Relaxed point defects in AlIn8Ga3As12 (I-4)

Each is one defect in a periodic cell, named by the atoms that it adds and removes. Nearby atoms may have rearranged, and its site needn't be the most stable one. Unless it was free, the lattice is the bulk crystal's, which may come from another functional.

One As vacancy (Al4As47Ga12In32, charge +3), relaxed in r2SCAN:
95
Lattice="0 11.9285 0 11.9285 5.9643 0 2.9821 -2.9821 -17.8428" pbc="T T T"
As 4.353 -1.538 -16.475
As 7.625 1.443 -16.443
As 4.292 4.48 -16.421
As 10.288 4.477 -16.408
As 7.591 7.446 -16.411
As 13.533 7.476 -16.432
As 10.283 10.445 -16.407
As 13.564 13.393 -16.412
Ga 2.637 -0.332 -15.301
In 6.281 3.307 -15.252
In 11.912 2.951 -14.984
Ga 2.99 5.986 -14.951
Ga 8.968 5.991 -14.976
In 5.946 8.907 -14.956
In 11.883 8.936 -14.948
Ga 8.975 11.937 -14.944
As 13.445 4.551 -13.479
As 4.411 7.353 -13.504
As 10.347 7.389 -13.502
As 13.476 10.524 -13.545
As 7.477 10.552 -13.546
As 10.397 13.31 -13.504
As 7.578 4.619 -13.448
In 9.011 2.978 -11.964
In 2.982 8.916 -11.974
In 5.969 6.007 -11.898
In 11.877 5.992 -11.921
In 8.925 8.964 -11.949
In 11.928 11.926 -11.885
In 2.722 3.297 -11.63
In 6.254 11.691 -11.584
As 10.514 4.4 -10.36
As 7.391 7.556 -10.353
As 10.495 10.353 -10.364
As 13.36 13.509 -10.367
As 7.439 1.645 -10.321
As 4.604 4.429 -10.31
As 13.322 7.492 -10.324
As 4.481 10.327 -10.328
In 2.975 6.003 -8.865
In 8.95 5.969 -8.909
Ga 5.968 8.929 -8.885
Ga 11.894 8.951 -8.889
In 8.988 11.933 -8.862
Ga 11.939 14.919 -8.921
In 2.99 0.013 -8.844
Ga 5.963 2.972 -8.842
As 1.4 4.401 -7.48
As 7.381 4.416 -7.464
As 10.517 7.514 -7.459
As 1.4 10.366 -7.467
As 7.367 10.377 -7.477
As 10.551 13.507 -7.461
As 4.566 1.557 -7.433
As 4.569 7.529 -7.441
In 2.967 2.99 -5.917
In 5.973 5.955 -5.862
In 11.924 5.952 -5.872
In 8.935 8.944 -5.932
In 2.976 8.955 -5.919
In 5.98 11.913 -5.854
In 11.931 11.916 -5.877
In 8.949 14.91 -5.925
As 1.586 7.386 -4.352
As 10.337 10.493 -4.351
As 1.581 1.42 -4.346
As 4.381 4.529 -4.341
As 10.343 4.528 -4.339
As 7.549 7.393 -4.338
As 4.382 10.494 -4.335
As 7.558 13.357 -4.339
In 5.964 2.972 -2.913
Ga 2.988 5.969 -2.917
Ga 8.945 5.959 -2.91
In 5.963 8.94 -2.906
In 11.91 8.925 -2.93
Ga 2.986 11.928 -2.91
Ga 8.949 11.921 -2.906
In 11.914 14.881 -2.925
As 1.49 4.611 -1.494
As 7.469 4.605 -1.464
As 4.468 7.3 -1.453
As 10.427 7.297 -1.457
As 1.488 10.563 -1.492
As 7.446 10.595 -1.459
As 4.468 13.266 -1.454
As 10.428 13.258 -1.445
In 2.967 2.994 -0.078
Al 0.016 5.936 -0.058
In 8.908 8.929 -0.062
In 2.982 8.963 -0.056
Al 11.912 17.839 -0.058
Al 5.99 5.963 -0.043
Al 5.955 11.929 -0.007
In 8.941 14.898 -0.024

One As vacancy (Al4As47Ga12In32, charge -3), relaxed in r2SCAN:
95
Lattice="0 11.9285 0 11.9285 5.9643 0 2.9821 -2.9821 -17.8428" pbc="T T T"
In 5.967 -0.015 -17.799
Al 2.992 3.005 -17.829
Al 8.921 2.987 -17.838
In 5.963 5.931 -17.828
In 11.934 5.971 -17.826
Al 2.984 8.944 -17.821
As 4.318 -1.492 -16.367
As 7.597 1.499 -16.368
As 10.278 4.478 -16.405
As 7.597 7.437 -16.403
As 13.572 7.477 -16.397
As 10.308 10.434 -16.409
As 13.57 13.403 -16.378
As 4.339 4.464 -16.342
Ga 2.978 0.045 -14.902
In 11.916 2.98 -14.931
Ga 8.934 5.948 -14.929
Ga 3.022 6.001 -14.87
In 5.97 8.915 -14.894
In 11.934 8.955 -14.91
Ga 8.963 11.919 -14.939
In 5.923 2.911 -14.827
As 7.489 4.572 -13.464
As 13.431 4.597 -13.542
As 10.373 7.353 -13.497
As 7.528 10.538 -13.518
As 13.513 10.515 -13.465
As 10.383 13.318 -13.482
As 4.477 1.241 -13.358
As 4.336 7.489 -13.381
In 8.948 8.956 -11.972
In 2.976 2.884 -11.919
In 8.847 2.889 -11.919
In 11.917 5.961 -11.887
In 5.964 6.055 -11.875
In 12.021 11.999 -11.869
In 3.213 9.517 -11.771
In 5.703 11.223 -11.639
As 7.211 1.38 -10.447
As 10.457 4.338 -10.37
As 4.54 4.387 -10.375
As 10.539 10.385 -10.38
As 13.491 13.667 -10.422
As 13.419 7.408 -10.282
As 7.329 7.693 -10.317
In 3.219 -0.558 -9.197
Ga 5.799 9.522 -9.159
In 8.89 5.995 -8.99
Ga 11.971 8.926 -8.976
Ga 5.926 2.891 -8.95
In 3.024 6.044 -8.936
In 8.918 11.948 -8.933
Ga 11.96 14.9 -8.913
As 4.471 1.426 -7.599
As 4.637 7.68 -7.608
As 1.43 4.424 -7.517
As 7.339 4.381 -7.527
As 10.522 7.521 -7.511
As 1.383 10.376 -7.458
As 10.518 13.486 -7.496
As 7.415 10.397 -7.431
In 3.005 2.931 -6.019
In 8.941 3.004 -5.966
In 5.929 6.018 -5.996
In 2.983 8.917 -5.992
In 11.922 5.978 -5.906
In 8.97 8.939 -5.945
In 11.927 11.914 -5.919
In 5.969 11.981 -5.933
As 1.585 1.442 -4.35
As 4.382 4.536 -4.409
As 1.588 7.382 -4.364
As 7.541 7.379 -4.37
As 4.379 10.508 -4.379
As 10.332 4.55 -4.346
As 10.36 10.493 -4.333
As 7.551 13.384 -4.345
In 5.958 3.006 -2.919
Ga 2.979 5.939 -2.924
Ga 8.926 5.963 -2.892
In 5.96 8.956 -2.941
In 11.945 8.95 -2.883
Ga 2.986 11.919 -2.91
Ga 8.95 11.936 -2.908
In 11.94 14.92 -2.934
As 4.465 7.305 -1.476
As 7.464 10.58 -1.456
As 10.451 13.283 -1.463
As 1.513 4.62 -1.419
As 7.45 4.62 -1.426
As 10.429 7.306 -1.438
As 1.5 10.575 -1.439
As 4.467 13.281 -1.449
Al 5.964 11.923 -0.002
In 8.965 14.905 0.001

One As vacancy (Al4As47Ga12In32, charge +1), loosely relaxed in r2SCAN:
95
Lattice="0 11.9285 0 11.9285 5.9643 0 2.9821 -2.9821 -17.8428" pbc="T T T"
In 5.949 0.005 -17.833
Al 8.956 2.983 -17.84
In 5.955 5.951 -17.837
Al 8.929 8.949 -17.838
Al 14.902 8.983 -17.835
In 11.894 11.931 -17.806
As 4.315 -1.479 -16.387
As 7.595 1.491 -16.392
As 4.319 4.501 -16.353
As 10.294 4.49 -16.389
As 7.59 7.445 -16.4
As 13.544 7.481 -16.415
As 10.231 10.452 -16.357
As 13.554 13.433 -16.394
Ga 2.952 0.039 -14.97
In 5.962 2.972 -14.925
In 11.921 2.98 -14.927
Ga 2.977 6.032 -14.915
Ga 8.933 5.97 -14.945
In 5.979 8.951 -14.94
In 11.914 8.968 -14.947
Ga 8.871 11.936 -14.882
As 4.398 1.366 -13.496
As 7.492 4.58 -13.492
As 13.465 4.61 -13.513
As 10.342 7.394 -13.509
As 13.476 10.567 -13.517
As 10.355 13.332 -13.487
As 4.401 7.462 -13.432
As 7.381 10.568 -13.393
In 8.83 2.901 -11.963
In 2.966 2.988 -12.02
In 8.967 9.033 -11.98
In 11.85 5.945 -11.94
In 5.919 5.965 -11.913
In 3.171 9.282 -11.877
In 12.009 12.027 -11.921
In 5.513 11.648 -11.716
As 7.24 1.409 -10.416
As 4.543 4.345 -10.382
As 10.461 4.31 -10.398
As 7.437 7.529 -10.408
As 13.322 7.536 -10.443
As 10.585 10.391 -10.396
As 13.491 13.64 -10.406
In 3.027 -0.017 -9.118
In 2.999 5.955 -8.989
In 8.973 11.935 -8.986
Ga 5.982 2.928 -8.942
In 8.977 5.914 -8.932
Ga 11.948 8.944 -8.927
Ga 11.955 14.898 -8.945
Ga 6.291 8.645 -8.618
As 1.482 10.371 -7.571
As 4.563 1.485 -7.543
As 1.427 4.413 -7.51
As 7.369 4.375 -7.504
As 4.545 7.484 -7.454
As 10.537 7.511 -7.508
As 10.54 13.479 -7.51
As 7.432 10.398 -7.449
In 2.978 2.943 -5.986
In 8.969 14.904 -5.957
In 5.988 5.906 -5.867
In 11.987 5.969 -5.942
In 9.001 8.918 -5.903
In 2.984 8.97 -5.926
In 5.949 11.922 -5.868
In 11.94 11.924 -5.907
As 1.591 1.43 -4.353
As 4.37 4.495 -4.365
As 10.385 4.537 -4.391
As 1.582 7.398 -4.357
As 7.557 13.366 -4.364
As 7.556 7.378 -4.348
As 4.387 10.491 -4.325
As 10.364 10.511 -4.341
In 5.971 2.977 -2.898
Ga 2.983 5.957 -2.913
Ga 8.982 5.958 -2.913
In 5.974 8.932 -2.888
In 11.942 8.955 -2.894
Ga 2.98 11.93 -2.891
Ga 8.941 11.936 -2.899
In 11.923 14.914 -2.898
As 7.474 4.623 -1.457
As 10.438 7.319 -1.452
As 1.495 4.64 -1.437
As 4.465 7.299 -1.448
As 1.495 10.582 -1.442
As 7.456 10.593 -1.448
As 4.46 13.283 -1.444
As 10.406 13.295 -1.437
Al 0 0.009 0.002
In 8.942 8.954 -0.006

One As vacancy (Al4As47Ga12In32, charge -1), relaxed in r2SCAN:
95
Lattice="0 11.9285 0 11.9285 5.9643 0 2.9821 -2.9821 -17.8428" pbc="T T T"
In 5.956 -0.009 -17.815
Al 8.942 2.992 -17.839
Al 2.982 8.943 -17.833
Al 14.903 8.963 -17.838
In 11.911 11.923 -17.818
As 4.312 -1.489 -16.38
As 7.597 1.503 -16.387
As 4.329 4.484 -16.389
As 10.287 4.482 -16.387
As 7.627 7.418 -16.406
As 13.52 7.487 -16.417
As 10.267 10.438 -16.377
As 13.558 13.408 -16.387
Ga 2.931 0.047 -14.972
In 5.992 8.911 -14.965
In 5.963 2.995 -14.913
In 11.925 2.979 -14.927
Ga 2.984 5.968 -14.923
Ga 8.959 5.954 -14.898
In 11.902 8.958 -14.897
Ga 8.919 11.936 -14.918
As 4.384 1.403 -13.53
As 7.496 4.586 -13.451
As 13.444 4.61 -13.536
As 4.401 7.401 -13.496
As 7.473 10.529 -13.494
As 13.497 10.521 -13.47
As 10.371 13.328 -13.479
As 10.363 7.371 -13.434
In 3.337 9.37 -12.011
In 2.953 2.911 -11.914
In 8.832 2.883 -11.927
In 5.95 6.042 -11.873
In 11.94 5.957 -11.852
In 8.918 8.993 -11.922
In 5.519 11.523 -11.942
In 12.04 12.034 -11.893
As 7.192 1.334 -10.465
As 13.537 13.739 -10.462
As 4.541 4.384 -10.377
As 10.393 4.386 -10.367
As 10.624 10.346 -10.386
As 13.575 7.286 -10.253
As 7.184 7.787 -10.298
Ga 5.963 2.904 -8.969
In 2.988 6.03 -8.973
In 8.825 6.067 -8.971
Ga 12.051 8.846 -8.969
In 8.94 11.892 -8.973
Ga 11.955 14.95 -8.958
In 3.545 11.377 -8.926
Ga 5.651 9.279 -8.765
As 4.572 1.506 -7.503
As 1.43 4.416 -7.531
As 7.355 4.386 -7.537
As 10.527 7.52 -7.531
As 1.456 10.38 -7.516
As 10.532 13.482 -7.549
As 4.535 7.516 -7.426
As 7.403 10.394 -7.42
In 2.985 2.96 -5.992
In 8.976 3 -5.991
In 5.971 5.925 -5.902
In 11.956 5.979 -5.941
In 2.921 8.912 -5.909
In 8.977 8.92 -5.937
In 11.914 11.912 -5.936
In 6.017 11.988 -5.857
As 1.583 1.442 -4.36
As 4.372 4.506 -4.361
As 10.369 4.548 -4.379
As 7.553 7.373 -4.36
As 4.378 10.508 -4.374
As 1.541 7.361 -4.326
As 10.353 10.497 -4.348
As 7.592 13.412 -4.329
In 5.966 2.991 -2.889
Ga 2.973 5.938 -2.904
Ga 8.955 5.956 -2.908
In 5.952 8.948 -2.937
In 11.934 8.945 -2.896
Ga 2.988 11.927 -2.912
Ga 8.956 11.935 -2.902
In 11.915 14.916 -2.9
As 4.467 7.302 -1.469
As 7.454 10.583 -1.471
As 1.494 4.615 -1.426
As 7.466 4.625 -1.437
As 10.43 7.306 -1.445
As 1.5 10.585 -1.449
As 4.463 13.276 -1.441
As 10.422 13.286 -1.437
In 2.986 8.933 -0.007
In 8.928 8.949 -0.008
Al 5.965 11.92 -0.004

One As vacancy (Al4As47Ga12In32, charge +2, atomic moments summing to 0.4 μB), relaxed in r2SCAN:
95
Lattice="0 11.9285 0 11.9285 5.9643 0 2.9821 -2.9821 -17.8428" pbc="T T T"
As 4.356 -1.538 -16.46
As 7.592 1.457 -16.387
As 4.307 4.448 -16.378
As 10.288 4.473 -16.393
As 7.594 7.446 -16.398
As 13.531 7.472 -16.418
As 10.287 10.441 -16.396
As 13.566 13.392 -16.4
Ga 2.667 -0.308 -15.259
In 11.909 2.944 -14.963
In 6.103 3.116 -15.001
Ga 8.954 5.976 -14.964
Ga 2.984 5.964 -14.942
In 5.96 8.919 -14.932
In 11.892 8.942 -14.923
Ga 8.958 11.923 -14.94
As 13.439 4.55 -13.47
As 4.413 7.349 -13.497
As 10.324 7.397 -13.488
As 13.529 10.475 -13.511
As 7.439 10.597 -13.519
As 10.403 13.29 -13.491
As 7.571 4.597 -13.437
In 3 8.932 -11.956
In 5.97 0.087 -11.863
In 9.011 2.974 -11.942
In 5.98 5.997 -11.886
In 11.886 6.014 -11.91
In 8.894 9.004 -11.948
In 11.966 11.895 -11.892
In 3.007 3.045 -11.849
As 10.524 4.407 -10.358
As 13.373 7.525 -10.371
As 7.393 7.569 -10.354
As 4.518 10.398 -10.393
As 10.502 10.355 -10.37
As 13.36 13.511 -10.373
As 7.412 1.632 -10.347
As 4.596 4.417 -10.323
In 2.978 -0.002 -8.884
Ga 5.982 2.992 -8.867
In 2.966 5.981 -8.899
In 8.951 5.973 -8.913
Ga 5.969 8.977 -8.929
Ga 11.929 8.958 -8.924
In 8.951 11.923 -8.909
Ga 11.936 14.916 -8.919
As 4.565 1.556 -7.464
As 1.406 4.401 -7.478
As 7.385 4.425 -7.457
As 4.563 7.544 -7.491
As 10.542 7.518 -7.481
As 1.401 10.363 -7.465
As 7.366 10.38 -7.476
As 10.524 13.498 -7.484
In 2.981 2.977 -5.926
In 5.962 5.981 -5.887
In 11.926 5.957 -5.873
In 2.986 8.948 -5.929
In 8.951 8.942 -5.948
In 5.971 11.931 -5.868
In 11.919 11.924 -5.894
In 8.953 14.91 -5.924
As 4.381 4.539 -4.352
As 1.583 7.387 -4.359
As 10.342 10.493 -4.351
As 1.588 1.418 -4.338
As 10.342 4.53 -4.331
As 7.554 7.397 -4.347
As 4.386 10.496 -4.338
As 7.557 13.359 -4.335
In 5.964 2.984 -2.911
Ga 2.983 5.967 -2.914
Ga 8.93 5.955 -2.898
In 5.97 8.944 -2.906
In 11.919 8.93 -2.92
Ga 2.985 11.915 -2.895
Ga 8.954 11.923 -2.902
In 11.927 14.889 -2.914
As 1.495 4.611 -1.476
As 4.467 7.304 -1.453
As 10.428 7.293 -1.454
As 1.503 10.546 -1.455
As 7.457 10.59 -1.451
As 4.473 13.268 -1.45
As 7.447 4.613 -1.434
As 10.434 13.264 -1.439
In 2.983 2.993 -0.05
Al 0.016 5.942 -0.033
Al 5.952 5.972 -0.001
In 2.992 8.925 0
In 8.915 8.92 -0.042
Al 5.962 11.925 0.001
In 8.939 14.901 -0.011
Al 11.914 17.84 -0.041

One As vacancy (Al4As47Ga12In32, charge -2, atomic moments summing to 0.6 μB), relaxed in r2SCAN:
95
Lattice="0 11.9285 0 11.9285 5.9643 0 2.9821 -2.9821 -17.8428" pbc="T T T"
In 5.964 -0.009 -17.806
Al 2.983 3.006 -17.834
Al 8.937 2.992 -17.838
Al 2.985 8.946 -17.828
In 11.931 11.926 -17.829
As 4.315 -1.486 -16.374
As 7.6 1.504 -16.379
As 4.329 4.486 -16.368
As 10.287 4.483 -16.393
As 7.613 7.424 -16.405
As 13.538 7.487 -16.414
As 10.289 10.436 -16.397
As 13.565 13.41 -16.382
Ga 2.943 0.05 -14.95
In 5.948 2.972 -14.885
In 11.928 2.986 -14.924
Ga 2.995 5.989 -14.892
Ga 8.95 5.954 -14.91
In 5.981 8.912 -14.936
In 11.913 8.958 -14.903
Ga 8.948 11.931 -14.933
As 4.411 1.358 -13.475
As 7.494 4.582 -13.456
As 13.444 4.611 -13.53
As 10.366 7.366 -13.46
As 7.509 10.531 -13.517
As 13.498 10.522 -13.468
As 10.379 13.328 -13.482
As 4.372 7.448 -13.439
In 2.952 2.909 -11.91
In 8.836 2.881 -11.924
In 5.958 6.048 -11.871
In 11.927 5.964 -11.862
In 8.931 8.98 -11.939
In 3.3 9.448 -11.892
In 5.593 11.444 -11.867
In 12.037 12.031 -11.88
As 7.196 1.35 -10.452
As 4.541 4.386 -10.373
As 10.424 4.355 -10.369
As 10.583 10.378 -10.386
As 13.529 13.713 -10.435
As 13.491 7.354 -10.261
As 7.254 7.741 -10.303
In 3.407 11.347 -9.094
Ga 5.936 2.89 -8.952
In 8.857 6.029 -8.982
Ga 12.005 8.891 -8.976
In 3.009 6.033 -8.943
Ga 5.685 9.365 -8.936
In 8.921 11.907 -8.949
Ga 11.959 14.929 -8.93
As 4.516 1.449 -7.554
As 1.429 4.417 -7.52
As 7.348 4.375 -7.533
As 10.525 7.518 -7.521
As 4.591 7.574 -7.487
As 1.429 10.375 -7.488
As 10.526 13.476 -7.526
As 7.403 10.383 -7.424
In 2.997 2.938 -6.008
In 8.964 2.997 -5.981
In 5.955 5.948 -5.931
In 11.945 5.974 -5.929
In 2.949 8.907 -5.94
In 8.975 8.925 -5.941
In 11.921 11.91 -5.926
In 5.997 11.981 -5.893
As 1.584 1.44 -4.356
As 4.375 4.507 -4.374
As 10.353 4.547 -4.365
As 7.55 7.371 -4.363
As 4.378 10.507 -4.374
As 1.561 7.367 -4.337
As 10.357 10.492 -4.339
As 7.574 13.396 -4.336
In 5.966 2.992 -2.897
Ga 2.976 5.935 -2.911
Ga 8.945 5.958 -2.901
In 5.957 8.948 -2.942
In 11.943 8.947 -2.891
Ga 2.987 11.922 -2.911
Ga 8.953 11.933 -2.905
In 11.925 14.917 -2.914
As 4.468 7.302 -1.472
As 7.456 10.581 -1.466
As 1.503 4.617 -1.419
As 7.461 4.623 -1.431
As 10.432 7.306 -1.442
As 1.499 10.581 -1.444
As 4.464 13.276 -1.442
As 10.434 13.285 -1.449
In 2.984 8.926 -0.001
In 8.938 8.952 -0.002
Al 5.964 11.919 -0.003

One As vacancy (Al4As47Ga12In32, charge -4, atomic moments summing to 0.6 μB), relaxed in r2SCAN:
95
Lattice="0 11.9285 0 11.9285 5.9643 0 2.9821 -2.9821 -17.8428" pbc="T T T"
In 5.966 -0.013 -17.801
Al 2.99 2.993 -17.833
Al 8.927 2.986 -17.837
In 5.964 5.945 -17.828
In 11.93 5.97 -17.827
Al 2.986 8.947 -17.819
Al 8.95 8.938 -17.839
In 11.949 11.929 -17.837
As 4.321 -1.49 -16.367
As 7.604 1.495 -16.374
As 4.338 4.463 -16.369
As 10.283 4.477 -16.401
As 7.595 7.448 -16.394
As 13.569 7.468 -16.395
As 10.31 10.433 -16.409
As 13.572 13.409 -16.377
Ga 2.971 0.032 -14.891
In 5.928 2.925 -14.852
In 11.939 2.999 -14.91
Ga 3.027 5.99 -14.885
Ga 8.939 5.955 -14.93
In 5.974 8.934 -14.871
In 11.934 8.951 -14.908
Ga 8.954 11.906 -14.928
As 7.504 4.564 -13.478
As 13.492 4.556 -13.489
As 10.374 7.355 -13.49
As 13.504 10.524 -13.473
As 7.487 10.583 -13.475
As 10.386 13.322 -13.493
As 4.471 1.277 -13.39
As 4.343 7.461 -13.406
In 8.912 8.953 -11.972
In 2.977 2.903 -11.929
In 8.883 2.913 -11.917
In 5.967 6.035 -11.892
In 11.953 5.967 -11.893
In 11.99 11.982 -11.868
In 3.295 9.421 -11.674
In 5.639 11.346 -11.563
As 7.249 1.441 -10.438
As 10.494 4.349 -10.373
As 4.542 4.389 -10.374
As 10.499 10.385 -10.379
As 13.463 13.621 -10.414
As 13.404 7.46 -10.287
As 7.329 7.647 -10.321
In 3.29 -0.468 -9.27
Ga 5.676 9.439 -9.243
In 8.914 5.99 -8.996
Ga 11.937 8.939 -8.98
Ga 5.95 2.923 -8.938
In 3.005 6.021 -8.928
In 8.895 11.948 -8.922
Ga 11.97 14.897 -8.913
As 4.492 1.463 -7.581
As 4.626 7.627 -7.582
As 1.412 4.41 -7.506
As 7.358 4.399 -7.511
As 10.521 7.522 -7.499
As 1.428 10.401 -7.51
As 7.355 10.354 -7.492
As 10.518 13.485 -7.491
In 3.007 2.937 -6.009
In 8.942 2.998 -5.961
In 5.92 5.997 -5.966
In 2.98 8.92 -6.008
In 8.941 8.958 -5.972
In 5.978 11.962 -5.953
In 11.942 5.955 -5.929
In 11.926 11.915 -5.914
As 1.586 1.431 -4.355
As 4.375 4.524 -4.378
As 1.588 7.388 -4.363
As 7.546 7.382 -4.369
As 4.38 10.505 -4.384
As 10.338 4.55 -4.348
As 10.351 10.486 -4.339
As 7.547 13.371 -4.347
In 5.957 2.991 -2.911
Ga 2.978 5.947 -2.914
Ga 8.931 5.967 -2.896
In 11.942 8.942 -2.896
In 5.961 8.954 -2.946
Ga 2.989 11.917 -2.913
Ga 8.951 11.933 -2.909
In 11.938 14.918 -2.931
As 4.468 7.312 -1.468
As 7.462 10.579 -1.456
As 10.448 13.28 -1.459
As 1.507 4.613 -1.427
As 7.453 4.618 -1.431
As 10.431 7.306 -1.436
As 1.498 10.579 -1.441
As 4.467 13.272 -1.442

One Ga vacancy (Al4As48Ga11In32, charge -3), relaxed in r2SCAN:
95
Lattice="0 11.9285 0 11.9285 5.9643 0 2.9821 -2.9821 -17.8428" pbc="T T T"
As 4.333 -1.493 -16.389
As 7.606 1.481 -16.398
As 4.329 4.482 -16.398
As 10.289 4.476 -16.407
As 7.598 7.451 -16.389
As 13.567 7.453 -16.403
As 10.288 10.442 -16.399
As 13.57 13.414 -16.395
Ga 2.984 0.007 -14.934
In 5.969 2.982 -14.93
In 11.929 2.983 -14.93
Ga 3.001 5.98 -14.92
Ga 8.952 5.959 -14.933
In 5.967 8.943 -14.889
In 11.931 8.949 -14.929
Ga 8.932 11.912 -14.92
As 4.423 1.399 -13.495
As 7.512 4.569 -13.493
As 13.483 4.564 -13.499
As 4.411 7.363 -13.453
As 10.376 7.37 -13.499
As 7.519 10.532 -13.454
As 13.483 10.541 -13.488
As 10.377 13.32 -13.49
In 3.002 2.994 -11.93
In 8.931 2.971 -11.93
In 11.929 5.966 -11.897
In 8.872 8.846 -11.876
In 3.057 9.05 -11.878
In 11.931 11.932 -11.858
In 6.064 6.042 -11.825
In 5.869 11.854 -11.827
As 7.38 1.544 -10.36
As 4.553 4.423 -10.359
As 10.502 4.386 -10.352
As 13.359 7.545 -10.352
As 10.468 10.351 -10.364
As 13.396 13.51 -10.361
As 7.23 7.71 -10.211
As 4.702 10.187 -10.215
In 3.064 -0.076 -9.031
In 8.868 6.042 -9.03
Ga 5.965 2.984 -8.923
Ga 11.902 8.949 -8.922
Ga 11.957 14.911 -8.923
In 3.062 6.035 -8.816
In 8.871 11.857 -8.819
As 4.722 7.674 -7.633
As 7.211 10.211 -7.642
As 4.569 1.526 -7.489
As 1.407 4.405 -7.491
As 7.362 4.439 -7.489
As 10.486 7.526 -7.483
As 1.449 10.364 -7.484
As 10.525 13.485 -7.492
In 2.999 2.969 -5.967
In 8.932 2.992 -5.968
In 5.861 6.031 -5.971
In 3.063 8.845 -6.018
In 8.867 9.042 -6.02
In 6.066 11.853 -5.979
In 11.931 5.962 -5.943
In 11.929 11.927 -5.893
As 1.588 1.418 -4.361
As 4.385 4.529 -4.351
As 10.343 4.544 -4.36
As 7.547 7.39 -4.396
As 4.382 10.502 -4.398
As 10.337 10.487 -4.35
As 7.543 13.358 -4.356
As 1.59 7.404 -4.349
In 5.964 8.946 -2.963
In 5.965 2.978 -2.921
Ga 2.978 5.956 -2.912
Ga 8.931 5.984 -2.929
In 11.932 8.943 -2.924
Ga 2.999 11.909 -2.927
Ga 8.948 11.935 -2.913
In 11.93 14.915 -2.921
As 7.462 4.622 -1.456
As 4.475 7.311 -1.464
As 10.434 7.308 -1.454
As 7.453 10.579 -1.462
As 4.471 13.265 -1.452
As 1.498 4.613 -1.443
As 1.5 10.585 -1.45
As 10.434 13.277 -1.448
Al 0.003 0.002 0
In 2.986 2.972 0.001
Al 0.003 5.967 -0.002
Al 5.96 5.962 -0.009
In 2.991 8.943 -0.005
In 8.944 8.949 -0.01
Al 5.964 11.919 -0.001
In 8.945 14.914 -0.002

One Ga vacancy (Al4As48Ga11In32, charge -2, atomic moments summing to 0.6 μB), relaxed in r2SCAN:
95
Lattice="0 11.9285 0 11.9285 5.9643 0 2.9821 -2.9821 -17.8428" pbc="T T T"
As 4.33 -1.49 -16.392
As 7.607 1.487 -16.4
As 4.329 4.476 -16.4
As 10.295 4.475 -16.401
As 7.601 7.449 -16.394
As 13.563 7.451 -16.396
As 10.291 10.445 -16.403
As 13.569 13.411 -16.4
Ga 2.985 0.006 -14.934
In 5.969 2.981 -14.929
In 11.936 2.98 -14.932
Ga 2.995 5.971 -14.932
Ga 8.951 5.96 -14.935
In 5.968 8.945 -14.909
In 11.924 8.951 -14.929
Ga 8.943 11.926 -14.933
As 4.422 1.395 -13.49
As 7.512 4.573 -13.49
As 13.484 4.566 -13.493
As 4.407 7.361 -13.478
As 10.376 7.364 -13.494
As 7.526 10.538 -13.481
As 13.483 10.536 -13.492
As 10.38 13.327 -13.492
In 2.998 2.991 -11.932
In 8.932 2.975 -11.932
In 11.93 5.966 -11.889
In 8.884 8.881 -11.897
In 3.045 9.015 -11.895
In 11.932 11.931 -11.869
In 6.026 6.032 -11.844
In 5.906 11.862 -11.845
As 7.392 1.544 -10.356
As 4.54 4.423 -10.356
As 10.486 10.346 -10.363
As 13.377 13.514 -10.359
As 10.48 4.409 -10.349
As 13.381 7.522 -10.348
As 7.224 7.716 -10.256
As 4.707 10.182 -10.257
In 3.074 -0.086 -8.982
In 8.856 6.052 -8.981
Ga 5.966 2.985 -8.926
Ga 11.914 8.937 -8.918
Ga 11.944 14.924 -8.917
In 3.046 6.035 -8.807
In 8.886 11.857 -8.812
As 4.72 7.677 -7.653
As 7.213 10.209 -7.663
As 4.585 1.524 -7.485
As 1.405 4.401 -7.489
As 7.349 4.44 -7.482
As 10.486 7.535 -7.477
As 1.448 10.356 -7.476
As 10.527 13.489 -7.491
In 2.995 2.965 -5.958
In 8.937 2.994 -5.958
In 5.849 6.038 -5.96
In 3.066 8.832 -6.006
In 8.864 9.055 -6.009
In 6.077 11.846 -5.967
In 11.93 5.963 -5.928
In 11.929 11.927 -5.888
As 1.588 1.418 -4.355
As 10.344 4.544 -4.355
As 7.544 7.394 -4.4
As 4.385 10.498 -4.399
As 7.546 13.359 -4.356
As 4.382 4.526 -4.35
As 1.591 7.397 -4.347
As 10.338 10.492 -4.347
In 5.965 8.946 -2.954
In 5.966 2.978 -2.917
Ga 2.975 5.951 -2.905
Ga 8.93 5.987 -2.926
In 11.928 8.943 -2.919
Ga 3 11.906 -2.922
Ga 8.95 11.937 -2.908
In 11.933 14.912 -2.918
As 7.462 4.624 -1.458
As 4.474 7.31 -1.464
As 10.432 7.307 -1.452
As 7.456 10.581 -1.46
As 4.469 13.266 -1.451
As 1.494 4.61 -1.441
As 1.501 10.583 -1.449
As 10.435 13.278 -1.446
Al 0.003 0.001 -0.001
In 2.986 2.975 0.002
Al -0.001 5.963 0.001
Al 5.962 5.966 -0.01
In 2.99 8.939 -0.005
In 8.944 8.95 -0.008
Al 5.965 11.922 -0.004
In 8.944 14.915 -0.008
